Relaxed surfaces of SrPd5Sn3 (Pnma)

Miller indices refer to the conventional cell with roughly a = 21.7 Å, b = 4.4 Å, c = 7.7 Å. A slab's termination, or an adsorbate's site, needn't be the most stable one. Unless it was free, the lattice is the bulk crystal's, which may come from another functional.

A (100) slab (40 Pd, 24 Sn and 8 Sr atoms), relaxed in RPBE with the first 59 atoms held:
72
Lattice="7.7919 0 0 0 8.9609 0 0 0 37.1229" pbc="T T F"
Sr 6.788 7.841 6.819
Sn 3.242 7.841 7.924
Pd 1.797 1.116 7.951
Sn 3.302 3.36 8.044
Pd 1.797 5.605 7.951
Pd 4.696 1.083 8.172
Pd 4.696 5.637 8.172
Sn 7.156 1.186 9.167
Sn 7.156 5.535 9.167
Pd 0.871 3.36 9.473
Pd 0.871 7.841 9.473
Pd 5.605 3.36 9.891
Pd 5.605 7.841 9.891
Sr 3.011 1.12 11.016
Sr 3.011 5.601 11.016
Pd 6.547 1.12 11.75
Pd 6.547 5.601 11.75
Sn 0.559 3.36 12.16
Sn 0.559 7.841 12.16
Sn 5.1 3.36 12.643
Sn 5.1 7.841 12.643
Pd 0.835 1.12 13.744
Pd 0.835 5.601 13.744
Pd 2.773 3.36 13.998
Pd 2.773 7.841 13.998
Pd 5.019 1.12 14.33
Pd 5.019 5.601 14.33
Pd 6.957 3.36 14.583
Pd 6.957 7.841 14.583
Sn 2.692 1.12 15.684
Sn 2.692 5.601 15.684
Sn 7.233 1.12 16.167
Sn 7.233 5.601 16.167
Pd 1.245 3.36 16.578
Pd 1.245 7.841 16.578
Sr 4.781 3.36 17.311
Sr 4.781 7.841 17.311
Pd 2.187 1.12 18.436
Pd 2.187 5.601 18.436
Pd 6.921 1.12 18.854
Pd 6.921 5.601 18.854
Sn 0.611 3.36 19.186
Sn 0.611 7.841 19.186
Sn 4.506 1.12 20.003
Sn 4.506 5.601 20.003
Pd 3.025 3.36 20.335
Pd 3.025 7.841 20.335
Pd 6.083 3.36 20.753
Pd 6.083 7.841 20.753
Sr 0.885 1.12 21.878
Sr 0.885 5.601 21.878
Pd 5.141 1.12 22.611
Pd 5.141 5.601 22.611
Sn 3.337 3.36 23.022
Sn 3.337 7.841 23.022
Sn 6.588 3.36 23.505
Sn 6.588 7.841 23.505
Pd 3.061 1.12 24.606
Pd 3.061 5.601 24.606
Pd 1.136 7.841 24.809
Pd 1.123 3.36 24.855
Pd 6.678 1.138 25.197
Pd 6.678 5.582 25.197
Pd 4.706 3.36 25.424
Pd 4.761 7.841 25.391
Sn 1.195 1.035 26.61
Sn 1.195 5.686 26.61
Sn 4.437 1.087 27.054
Sn 4.437 5.634 27.054
Pd 2.616 3.36 27.306
Pd 2.738 7.841 27.262
Sr 6.91 3.36 27.781

A (100) slab (40 Pd, 24 Sn and 8 Sr atoms), relaxed in RPBE with the first 61 atoms held:
72
Lattice="7.7919 0 0 0 8.9609 0 0 0 37.1229" pbc="T T F"
Sr 6.904 3.36 6.852
Pd 2.617 3.36 7.311
Pd 2.74 7.841 7.336
Sn 4.431 1.087 7.569
Sn 4.431 5.634 7.569
Sn 1.196 1.038 8.008
Sn 1.196 5.682 8.008
Pd 4.707 3.36 9.2
Pd 4.75 7.841 9.23
Pd 6.669 1.12 9.431
Pd 6.669 5.601 9.431
Pd 1.123 3.36 9.764
Pd 1.123 7.841 9.764
Pd 3.061 1.12 10.017
Pd 3.061 5.601 10.017
Sn 6.588 3.36 11.118
Sn 6.588 7.841 11.118
Sn 3.337 3.36 11.601
Sn 3.337 7.841 11.601
Pd 5.141 1.12 12.012
Pd 5.141 5.601 12.012
Sr 0.885 1.12 12.745
Sr 0.885 5.601 12.745
Pd 6.083 3.36 13.87
Pd 6.083 7.841 13.87
Pd 3.025 3.36 14.288
Pd 3.025 7.841 14.288
Sn 4.506 1.12 14.62
Sn 4.506 5.601 14.62
Sn 0.611 3.36 15.437
Sn 0.611 7.841 15.437
Pd 6.921 1.12 15.769
Pd 6.921 5.601 15.769
Pd 2.187 1.12 16.187
Pd 2.187 5.601 16.187
Sr 4.781 3.36 17.311
Sr 4.781 7.841 17.311
Pd 1.245 3.36 18.045
Pd 1.245 7.841 18.045
Sn 7.233 1.12 18.455
Sn 7.233 5.601 18.455
Sn 2.692 1.12 18.939
Sn 2.692 5.601 18.939
Pd 6.957 3.36 20.04
Pd 6.957 7.841 20.04
Pd 5.019 1.12 20.293
Pd 5.019 5.601 20.293
Pd 2.773 3.36 20.625
Pd 2.773 7.841 20.625
Pd 0.835 1.12 20.879
Pd 0.835 5.601 20.879
Sn 5.1 3.36 21.98
Sn 5.1 7.841 21.98
Sn 0.559 3.36 22.463
Sn 0.559 7.841 22.463
Pd 6.547 1.12 22.873
Pd 6.547 5.601 22.873
Sr 3.011 1.12 23.607
Sr 3.011 5.601 23.607
Pd 5.605 3.36 24.731
Pd 5.605 7.841 24.731
Pd 1.026 3.36 25.107
Pd 0.881 7.841 25.163
Sn 7.213 1.225 25.442
Sn 7.213 5.496 25.442
Pd 4.753 1.076 26.443
Pd 4.753 5.644 26.443
Sn 3.379 3.36 26.618
Pd 1.848 1.121 26.673
Pd 1.848 5.599 26.673
Sn 3.28 7.841 26.689
Sr 6.834 7.841 27.774

A (100) slab with H added as an adsorbate (1 H, 40 Pd, 24 Sn and 8 Sr atoms), relaxed in RPBE with the first 59 atoms held:
73
Lattice="7.7919 0 0 0 8.9609 0 0 0 37.1229" pbc="T T F"
Sr 6.788 7.841 6.819
Sn 3.242 7.841 7.924
Pd 1.797 1.116 7.951
Sn 3.302 3.36 8.044
Pd 1.797 5.605 7.951
Pd 4.696 1.083 8.172
Pd 4.696 5.637 8.172
Sn 7.156 1.186 9.167
Sn 7.156 5.535 9.167
Pd 0.871 3.36 9.473
Pd 0.871 7.841 9.473
Pd 5.605 3.36 9.891
Pd 5.605 7.841 9.891
Sr 3.011 1.12 11.016
Sr 3.011 5.601 11.016
Pd 6.547 1.12 11.75
Pd 6.547 5.601 11.75
Sn 0.559 3.36 12.16
Sn 0.559 7.841 12.16
Sn 5.1 3.36 12.643
Sn 5.1 7.841 12.643
Pd 0.835 1.12 13.744
Pd 0.835 5.601 13.744
Pd 2.773 3.36 13.998
Pd 2.773 7.841 13.998
Pd 5.019 1.12 14.33
Pd 5.019 5.601 14.33
Pd 6.957 3.36 14.583
Pd 6.957 7.841 14.583
Sn 2.692 1.12 15.684
Sn 2.692 5.601 15.684
Sn 7.233 1.12 16.167
Sn 7.233 5.601 16.167
Pd 1.245 3.36 16.578
Pd 1.245 7.841 16.578
Sr 4.781 3.36 17.311
Sr 4.781 7.841 17.311
Pd 2.187 1.12 18.436
Pd 2.187 5.601 18.436
Pd 6.921 1.12 18.854
Pd 6.921 5.601 18.854
Sn 0.611 3.36 19.186
Sn 0.611 7.841 19.186
Sn 4.506 1.12 20.003
Sn 4.506 5.601 20.003
Pd 3.025 3.36 20.335
Pd 3.025 7.841 20.335
Pd 6.083 3.36 20.753
Pd 6.083 7.841 20.753
Sr 0.885 1.12 21.878
Sr 0.885 5.601 21.878
Pd 5.141 1.12 22.611
Pd 5.141 5.601 22.611
Sn 3.337 3.36 23.022
Sn 3.337 7.841 23.022
Sn 6.588 3.36 23.505
Sn 6.588 7.841 23.505
Pd 3.061 1.12 24.606
Pd 3.061 5.601 24.606
Pd 1.141 3.36 24.829
Pd 1.14 7.841 24.773
Pd 6.653 1.151 25.202
Pd 6.653 5.569 25.202
Pd 4.767 7.841 25.393
Pd 4.654 3.36 25.483
Sn 1.18 1.022 26.561
Sn 1.18 5.699 26.561
Sn 4.431 1.091 27.059
Sn 4.431 5.629 27.059
Pd 2.724 7.841 27.238
Pd 2.509 3.36 27.441
Sr 6.965 3.36 27.86
H 1.611 3.36 28.827

A (100) slab with H added as an adsorbate (1 H, 40 Pd, 24 Sn and 8 Sr atoms), relaxed in RPBE with the first 61 atoms held:
73
Lattice="7.7919 0 0 0 8.9609 0 0 0 37.1229" pbc="T T F"
Sr 6.904 3.36 6.852
Pd 2.617 3.36 7.311
Pd 2.74 7.841 7.336
Sn 4.431 1.087 7.569
Sn 4.431 5.634 7.569
Sn 1.196 1.038 8.008
Sn 1.196 5.682 8.008
Pd 4.707 3.36 9.2
Pd 4.75 7.841 9.23
Pd 6.669 1.12 9.431
Pd 6.669 5.601 9.431
Pd 1.123 3.36 9.764
Pd 1.123 7.841 9.764
Pd 3.061 1.12 10.017
Pd 3.061 5.601 10.017
Sn 6.588 3.36 11.118
Sn 6.588 7.841 11.118
Sn 3.337 3.36 11.601
Sn 3.337 7.841 11.601
Pd 5.141 1.12 12.012
Pd 5.141 5.601 12.012
Sr 0.885 1.12 12.745
Sr 0.885 5.601 12.745
Pd 6.083 3.36 13.87
Pd 6.083 7.841 13.87
Pd 3.025 3.36 14.288
Pd 3.025 7.841 14.288
Sn 4.506 1.12 14.62
Sn 4.506 5.601 14.62
Sn 0.611 3.36 15.437
Sn 0.611 7.841 15.437
Pd 6.921 1.12 15.769
Pd 6.921 5.601 15.769
Pd 2.187 1.12 16.187
Pd 2.187 5.601 16.187
Sr 4.781 3.36 17.311
Sr 4.781 7.841 17.311
Pd 1.245 3.36 18.045
Pd 1.245 7.841 18.045
Sn 7.233 1.12 18.455
Sn 7.233 5.601 18.455
Sn 2.692 1.12 18.939
Sn 2.692 5.601 18.939
Pd 6.957 3.36 20.04
Pd 6.957 7.841 20.04
Pd 5.019 1.12 20.293
Pd 5.019 5.601 20.293
Pd 2.773 3.36 20.625
Pd 2.773 7.841 20.625
Pd 0.835 1.12 20.879
Pd 0.835 5.601 20.879
Sn 5.1 3.36 21.98
Sn 5.1 7.841 21.98
Sn 0.559 3.36 22.463
Sn 0.559 7.841 22.463
Pd 6.547 1.12 22.873
Pd 6.547 5.601 22.873
Sr 3.011 1.12 23.607
Sr 3.011 5.601 23.607
Pd 5.605 3.36 24.731
Pd 5.605 7.841 24.731
Pd 0.983 3.315 25.114
Pd 0.851 7.873 25.161
Sn 7.229 5.494 25.433
Sn 7.165 1.209 25.493
Sn 3.298 7.785 26.43
Sn 3.361 3.412 26.454
Pd 4.798 5.628 26.488
Pd 4.718 1.087 26.617
Pd 1.825 5.602 26.685
Pd 1.873 1.102 26.784
H 3.353 1.128 27.777
Sr 6.839 7.783 27.808
